Relaxed structures from a DFT study of the gas-phase reaction Si(OCH3)3(CH2CH2CH3) + Si(O)(OSiH3)3 → Si(OCH3)3(CH2CHCH3) + Si(OH)(OSiH3)3; second reactant: a molecular model of a non-bridging oxygen, surface modeled: silica

They can include metastable forms and fragments. Learned potentials proposed many of the starting structures.

A free molecule (6 C, 15 H, 3 O and 1 Si atoms, doublet), relaxed in ωB97X-D3(BJ):
25
pbc="F F F"
C 1.624 -2.21 0.907
H 0.972 -3.082 0.714
H 2.556 -2.578 1.361
H 1.885 -1.792 -0.087
C 0.943 -1.205 1.777
H 1.536 -0.639 2.503
C -0.458 -0.767 1.515
H -0.916 -0.312 2.409
H -1.1 -1.615 1.213
Si -0.519 0.515 0.161
O 0.446 1.8 0.451
C 1.83 1.849 0.15
H 2.017 1.595 -0.905
H 2.399 1.151 0.787
H 2.189 2.872 0.342
O -0.008 -0.102 -1.277
C -0.664 -1.193 -1.898
H -1.756 -1.04 -1.938
H -0.462 -2.137 -1.363
H -0.286 -1.29 -2.927
O -2.066 1.036 0.068
C -2.455 2.077 -0.816
H -1.949 3.022 -0.559
H -2.216 1.825 -1.863
H -3.542 2.219 -0.727

The products' complex (6 C, 25 H, 7 O and 5 Si atoms, doublet), relaxed in ωB97X-D3(BJ):
43
pbc="F F F"
C -1.513 -0.886 2.546
H -2.251 -0.199 2.998
H -1.243 -1.639 3.303
H -0.598 -0.29 2.353
C -2.047 -1.524 1.307
H 0.549 1.154 0.648
H -1.64 -2.493 1.004
C -2.883 -0.771 0.326
H -3.645 -0.149 0.832
H -3.428 -1.448 -0.354
Si -1.846 0.37 -0.717
O -2.823 1.024 -1.854
C -2.313 1.894 -2.857
H -3.139 2.165 -3.532
H -1.899 2.815 -2.413
H -1.518 1.403 -3.443
O -0.532 -0.349 -1.367
C -0.567 -1.625 -1.992
H -1.211 -1.607 -2.888
H -0.931 -2.395 -1.294
H 0.457 -1.886 -2.288
O -1.128 1.561 0.174
C -1.879 2.551 0.864
H -2.718 2.915 0.247
H -1.213 3.396 1.092
H -2.277 2.149 1.81
O 1.43 0.875 0.959
Si 2.211 -0.341 0.221
O 1.488 -1.789 0.404
Si 1.632 -2.941 1.563
H 1.65 -2.332 2.917
H 2.872 -3.733 1.366
H 0.459 -3.845 1.45
O 2.425 -0.075 -1.365
Si 1.936 1.003 -2.496
H 3.146 1.633 -3.086
H 1.083 2.069 -1.914
H 1.202 0.308 -3.583
O 3.659 -0.443 0.96
Si 4.548 0.631 1.828
H 3.962 0.826 3.178
H 4.617 1.94 1.128
H 5.917 0.075 1.966

The reactants' complex (6 C, 25 H, 7 O and 5 Si atoms, doublet), relaxed in ωB97X-D3(BJ):
43
pbc="F F F"
C -2.195 1.123 3.287
H -2.419 0.378 4.069
H -2.834 0.892 2.42
H -2.496 2.109 3.674
C -0.71 1.103 2.921
H -0.496 1.874 2.164
H -0.12 1.388 3.808
C -0.208 -0.256 2.407
H 0.885 -0.221 2.271
H -0.392 -1.046 3.158
Si -0.899 -0.834 0.79
O -0.036 -2.159 0.366
C -0.313 -2.868 -0.835
H 0.112 -3.879 -0.748
H -1.399 -2.951 -1.011
H 0.149 -2.36 -1.696
O -2.505 -1.186 0.824
C -3.04 -2.151 1.712
H -4.075 -2.372 1.408
H -2.46 -3.09 1.689
H -3.055 -1.773 2.749
O -0.774 0.281 -0.425
C -1.768 1.279 -0.649
H -1.943 1.875 0.259
H -2.712 0.81 -0.964
H -1.403 1.948 -1.44
O 1.065 1.794 0.073
Si 1.754 1.06 -1.246
O 2.059 -0.509 -1.024
Si 2.991 -1.515 -0.119
H 2.682 -2.912 -0.498
H 2.762 -1.301 1.329
H 4.421 -1.241 -0.419
O 0.91 1.247 -2.618
Si 0.155 0.28 -3.71
H -1.284 0.142 -3.379
H 0.288 0.919 -5.042
H 0.784 -1.064 -3.743
O 3.15 1.881 -1.385
Si 3.708 3.061 -2.384
H 5.021 3.513 -1.865
H 2.762 4.205 -2.417
H 3.876 2.526 -3.76

The products' complex (6 C, 25 H, 7 O and 5 Si atoms, doublet), relaxed in ωB97X-D3(BJ):
43
pbc="F F F"
C 1.179 1.089 2.401
H 0.966 0.842 3.456
H 0.247 1.509 1.973
H 1.924 1.9 2.388
C 1.656 -0.107 1.647
H 0.948 -0.592 -1.344
H 2.272 0.038 0.755
C 1.111 -1.469 1.922
H 1.817 -2.258 1.608
H 0.92 -1.613 3.002
Si -0.498 -1.767 1.034
O -1.219 -3.164 1.505
C -0.547 -4.411 1.458
H -1.266 -5.205 1.71
H -0.14 -4.613 0.451
H 0.283 -4.448 2.185
O -1.602 -0.587 1.267
C -2.324 -0.42 2.477
H -3.132 0.306 2.298
H -2.767 -1.372 2.811
H -1.671 -0.025 3.274
O -0.155 -1.808 -0.576
C -1.196 -2.027 -1.533
H -0.765 -1.909 -2.537
H -2.005 -1.292 -1.403
H -1.605 -3.045 -1.429
O 1.304 0.152 -1.866
Si 0.496 1.556 -1.739
O 0.576 2.282 -3.191
Si 0.819 1.692 -4.706
H 0.409 2.742 -5.671
H -0.001 0.472 -4.93
H 2.252 1.363 -4.915
O -1.041 1.278 -1.306
Si -2.221 1.983 -0.412
H -3.382 1.063 -0.352
H -1.758 2.309 0.958
H -2.645 3.246 -1.074
O 1.138 2.563 -0.638
Si 2.581 3.271 -0.32
H 3.106 3.948 -1.533
H 3.566 2.257 0.135
H 2.373 4.269 0.758

The reactants' complex (6 C, 25 H, 7 O and 5 Si atoms, doublet), relaxed in ωB97X-D3(BJ):
43
pbc="F F F"
C 3.488 2.131 1.079
H 4.43 1.633 1.366
H 3.069 2.597 1.985
H 3.737 2.938 0.371
C 2.501 1.138 0.468
H 1.583 1.67 0.174
H 2.921 0.714 -0.459
C 2.134 -0.006 1.424
H 3.049 -0.547 1.727
H 1.706 0.403 2.357
Si 0.935 -1.242 0.748
O 1.001 -2.672 1.559
C 2.167 -3.475 1.585
H 1.924 -4.428 2.078
H 2.533 -3.689 0.566
H 2.98 -2.988 2.151
O -0.652 -0.789 0.919
C -1.279 -0.928 2.196
H -2.249 -0.415 2.157
H -1.427 -1.992 2.431
H -0.671 -0.46 2.987
O 1.264 -1.457 -0.836
C 0.543 -2.384 -1.636
H 1.136 -2.599 -2.537
H -0.426 -1.958 -1.939
H 0.362 -3.328 -1.095
O -0.857 1.651 0.946
Si -1.667 1.356 -0.472
O -0.735 0.723 -1.628
Si 0.236 1.196 -2.864
H -0.559 1.982 -3.843
H 0.763 -0.018 -3.529
H 1.356 2.031 -2.369
O -3 0.453 -0.287
Si -3.53 -1.041 -0.719
H -2.757 -1.56 -1.873
H -3.416 -1.982 0.421
H -4.958 -0.917 -1.102
O -2.125 2.857 -0.907
Si -3.56 3.663 -0.898
H -4.18 3.604 0.45
H -4.487 3.062 -1.891
H -3.287 5.073 -1.264
